Relaxed surfaces of BiAsCu2S4 (Pmn21)

Miller indices refer to the conventional cell with roughly a = 3.7 Å, b = 6.0 Å, c = 14.3 Å. A slab's termination, or an adsorbate's site, needn't be the most stable one. Unless it was free, the lattice is the bulk crystal's, which may come from another functional.

A (001) slab (2 As, 2 Bi, 4 Cu and 8 S atoms), relaxed in r2SCAN+D4 with the first 8 atoms held:
16
Lattice="3.756 0 0 0 5.9973 0 0 0 26.7082" pbc="T T F"
Bi 0 5.869 10.568
S 0 2.368 11.062
Cu 1.878 2.966 12.246
S 1.878 5.25 12.298
Cu 1.878 0.051 14.417
S 1.878 2.296 14.41
S 0 5.169 15.398
As 0 2.973 15.841
S 0 3.685 7.162
Cu 0 5.828 7.594
S 1.878 0.889 7.982
As 1.878 3.063 8.568
Bi 1.878 0.151 17.891
S 1.878 3.611 18.226
Cu 0 2.672 18.88
S 0 0.595 19.65

A (100) slab (6 As, 6 Bi, 12 Cu and 24 S atoms), relaxed in r2SCAN+D4 with the first 16 atoms held:
48
Lattice="5.9973 0 0 0 14.3596 0 0 0 23.8501" pbc="T T F"
Bi 5.869 0.926 10.986
S 2.368 1.421 10.986
S 5.169 5.757 10.986
As 2.973 6.199 10.986
S 0.747 9.837 10.986
Cu 3.032 9.784 10.986
S 3.701 11.948 10.986
Cu 5.946 11.955 10.986
Cu 2.966 2.604 12.864
S 5.25 2.657 12.864
Cu 0.051 4.775 12.864
S 2.296 4.768 12.864
Bi 0.128 8.106 12.864
S 3.629 8.601 12.864
S 0.828 12.937 12.864
As 3.024 13.379 12.864
S 0.668 9.715 6.986
S 2.477 1.701 7.072
Bi 0.246 0.823 7.247
S 5.233 5.772 7.269
S 3.727 11.894 7.506
As 3.225 6.426 7.645
Cu 2.66 9.981 7.931
Cu 5.875 11.537 7.961
Bi 0.323 8.115 8.889
S 5.331 2.568 9.005
Cu 3.038 2.556 9.101
Cu 0.091 4.721 9.138
S 3.665 8.386 9.068
S 0.884 13.119 9.083
As 3.241 13.339 9.091
S 2.356 4.767 9.241
S 3.641 11.947 14.609
Cu 2.96 9.736 14.749
Cu 5.906 11.901 14.712
S 2.332 1.206 14.782
S 5.113 5.939 14.767
As 2.757 6.159 14.759
S 0.666 9.748 14.845
Bi 5.675 0.936 14.961
Cu 3.337 2.801 15.92
Cu 0.123 4.357 15.889
As 2.772 13.605 16.205
S 2.27 4.714 16.344
Bi 5.752 8.003 16.604
S 0.764 12.952 16.581
S 3.52 8.881 16.778
S 5.329 2.535 16.864

A (001) slab (2 As, 2 Bi, 4 Cu and 8 S atoms), relaxed in r2SCAN+D4 with the first 8 atoms held:
16
Lattice="3.756 0 0 0 5.9973 0 0 0 26.9123" pbc="T T F"
Cu 1.878 0.051 11.079
S 1.878 2.296 11.072
S 0 5.169 12.06
As 0 2.973 12.502
Bi 1.878 0.128 14.41
S 1.878 3.629 14.904
S 0 0.747 16.14
Cu 0 3.032 16.088
Bi 0 5.954 7.292
S 0 2.375 7.758
Cu 1.878 2.953 8.915
S 1.878 5.218 8.953
S 0 3.787 18.198
Cu 0 0.04 18.298
S 1.878 0.863 19.262
As 1.878 3.015 19.54

A (105) slab (10 As, 10 Bi, 20 Cu and 40 S atoms), relaxed in r2SCAN+D4 with the first 24 atoms held:
80
Lattice="5.9973 0 0 0 23.641 0 0 0 24.7041" pbc="T T F"
Cu 3.032 5.943 10.429
Cu 2.966 17.763 10.429
S 0.747 5.975 10.471
S 5.25 17.795 10.471
S 3.629 3.732 10.63
S 2.368 15.553 10.63
S 0.828 9.35 11.793
S 5.169 21.17 11.793
S 3.701 7.257 12.148
As 3.024 9.618 12.144
S 2.296 19.078 12.148
As 2.973 21.439 12.144
Cu 5.946 7.261 12.154
Cu 0.051 19.082 12.154
Bi 0.128 0.448 12.519
Bi 5.869 12.269 12.519
Cu 3.032 2.959 12.711
Cu 2.966 14.78 12.711
S 0.747 2.991 12.752
S 5.25 14.811 12.752
S 3.629 0.748 12.911
S 2.368 12.569 12.911
S 0.828 6.366 14.074
S 5.169 18.186 14.074
S 5.072 3.401 7.252
S 0.925 15.221 7.252
S 2.323 1.311 7.849
S 0.612 9.078 7.834
S 3.675 13.132 7.849
S 5.385 20.898 7.834
Bi 0.109 6.63 7.911
Bi 5.888 18.45 7.911
Cu 0.136 1.621 8.05
As 3.08 3.521 8.135
Cu 5.862 13.442 8.05
As 2.917 15.342 8.135
S 3.614 6.714 8.349
S 2.383 18.534 8.349
Cu 2.646 8.683 8.585
Cu 3.352 20.504 8.585
S 5.147 0.375 9.607
S 0.85 12.196 9.607
Cu 5.99 10.039 9.767
Cu 0.007 21.859 9.767
S 3.733 10.121 9.852
S 2.265 21.941 9.852
As 2.943 0.581 10.036
As 3.054 12.401 10.036
Bi 0.192 3.466 10.245
Bi 5.805 15.287 10.245
S 3.768 4.33 14.308
S 2.23 16.151 14.308
As 3.086 6.633 14.387
As 2.911 18.454 14.387
Cu 0.008 4.233 14.505
Cu 5.99 16.054 14.505
Bi 5.867 9.318 14.836
Bi 0.13 21.139 14.836
S 0.725 0.044 15.049
Cu 2.977 0.041 14.972
Cu 3.02 11.862 14.972
S 5.272 11.865 15.049
S 2.4 9.657 15.058
S 3.597 21.477 15.058
Cu 5.737 1.662 16.156
Cu 0.26 13.482 16.156
S 0.889 3.469 16.481
S 5.108 15.289 16.481
As 3.147 3.491 16.631
Cu 3.261 8.349 16.619
As 2.85 15.311 16.631
Cu 2.737 20.169 16.619
S 3.64 1.365 16.658
S 2.358 13.186 16.658
Bi 0.15 6.287 17.004
Bi 5.848 18.107 17.004
S 5.363 8.818 17.294
S 0.634 20.638 17.294
S 2.462 6.606 17.702
S 3.535 18.426 17.702

A (103) slab (8 As, 8 Bi, 16 Cu and 32 S atoms), relaxed in r2SCAN+D4 with the first 32 atoms held:
64
Lattice="5.9973 0 0 0 18.253 0 0 0 24.6647" pbc="T T F"
S 0.747 7.738 10.217
Cu 3.032 7.697 10.185
Cu 2.966 16.824 10.185
S 5.25 16.865 10.217
Bi 0.128 5.218 10.627
Bi 5.869 14.344 10.627
S 5.169 2.21 10.654
S 0.828 11.337 10.654
As 2.973 2.558 10.926
S 3.629 5.607 10.932
As 3.024 11.684 10.926
S 2.368 14.733 10.932
Cu 0.051 0.278 11.525
S 2.296 0.273 11.521
S 3.701 9.4 11.521
Cu 5.946 9.405 11.525
Cu 3.032 5.378 13.14
Cu 2.966 14.505 13.14
S 0.747 5.42 13.172
S 5.25 14.546 13.172
Bi 0.128 2.899 13.581
S 0.828 9.018 13.608
Bi 5.869 12.026 13.581
S 5.169 18.144 13.608
As 2.973 0.239 13.881
S 3.629 3.288 13.887
As 3.024 9.366 13.881
S 2.368 12.414 13.887
S 3.701 7.081 14.476
Cu 5.946 7.086 14.48
Cu 0.051 16.213 14.48
S 2.296 16.207 14.476
S 5.395 1.102 6.961
S 0.602 10.228 6.961
Bi 0.106 7.855 7.597
Bi 5.891 16.982 7.597
Cu 3.355 0.946 7.785
S 5.132 4.621 7.805
Cu 2.642 10.073 7.785
S 0.865 13.747 7.805
S 3.608 8.083 7.995
S 2.39 17.21 7.995
Cu 0 2.588 8.534
As 3.136 4.972 8.521
Cu 0 11.715 8.534
As 2.862 14.098 8.521
S 2.273 2.646 8.693
S 3.725 11.772 8.693
Cu 2.967 2.976 16.048
Cu 3.03 12.103 16.048
S 0.695 2.938 16.118
S 5.302 12.064 16.118
Bi 5.847 0.363 16.514
Bi 0.15 9.489 16.514
S 0.833 6.68 16.623
S 5.164 15.806 16.623
S 3.503 0.921 16.826
Cu 5.709 4.806 16.753
S 2.495 10.048 16.826
Cu 0.289 13.932 16.753
As 3.091 6.785 16.856
As 2.906 15.912 16.856
S 3.603 4.72 17.334
S 2.394 13.847 17.334
